Relaxed structures: ZrS2 on PtTeSe

In the stack, the two sheets are strained by up to about 3% to share a cell.

The stack (Pt12S26Se12Te12Zr13), relaxed in r2SCAN+rVV10:
75
Lattice="13.2695 0 0 6.6347 11.4917 0 0 0 22.9264" pbc="T T F"
Te 4.424 0 6.999
Te 11.058 0 6.999
Te 1.105 1.916 6.999
Te 7.74 1.915 6.999
Te 4.422 3.831 6.999
Te 11.058 3.832 6.998
Te 7.741 5.746 6.999
Te 14.375 5.746 6.997
Te 4.422 7.66 6.998
Te 11.059 7.661 6.998
Te 7.74 9.577 7
Te 14.375 9.576 6.998
Pt 0 0 8.421
Pt 6.635 -0.001 8.419
Pt 3.316 1.915 8.418
Pt 9.953 1.915 8.417
Pt 6.634 3.831 8.417
Pt 13.269 3.83 8.418
Pt 3.317 5.746 8.419
Pt 9.952 5.747 8.419
Pt 6.635 7.662 8.419
Pt 13.269 7.661 8.418
Pt 9.952 9.577 8.419
Pt 16.588 9.576 8.418
Se 8.85 0 9.725
Se 5.53 1.911 9.722
Se 12.166 1.919 9.729
Se 2.211 3.829 9.73
Se 8.846 3.834 9.721
Se 5.524 5.745 9.725
Se 12.164 5.749 9.73
Se 8.843 7.662 9.729
Se 15.481 7.66 9.731
Se 5.528 9.578 9.731
Se 12.166 9.574 9.73
Se 8.847 11.49 9.731
S 11.537 0.756 13.042
S 1.841 1.644 13.04
S 12.56 4.292 13.042
S 16.133 5.181 13.042
S 6.439 6.065 13.047
S 10.009 6.945 13.043
S 13.578 7.832 13.04
S 17.152 8.717 13.04
S 7.456 9.599 13.038
S 11.025 10.485 13.042
S 14.596 11.367 13.048
S 5.413 2.53 13.052
S 8.986 3.408 13.053
Zr 0.31 0.17 14.483
Zr 3.882 1.053 14.485
Zr 7.456 1.938 14.485
Zr 11.027 2.823 14.484
Zr 14.6 3.706 14.485
Zr 4.903 4.589 14.484
Zr 8.475 5.474 14.485
Zr 12.047 6.358 14.483
Zr 15.621 7.242 14.484
Zr 5.924 8.125 14.485
Zr 9.496 9.01 14.484
Zr 13.07 9.895 14.483
Zr 16.642 10.778 14.485
S 5.922 0.464 15.927
S 9.498 1.348 15.927
S 13.07 2.232 15.927
S 3.371 3.117 15.927
S 6.945 4.001 15.928
S 10.519 4.884 15.927
S 14.089 5.77 15.926
S 4.392 6.653 15.927
S 7.967 7.536 15.926
S 11.537 8.42 15.926
S 15.11 9.304 15.927
S 18.684 10.188 15.927
S 8.986 11.073 15.927
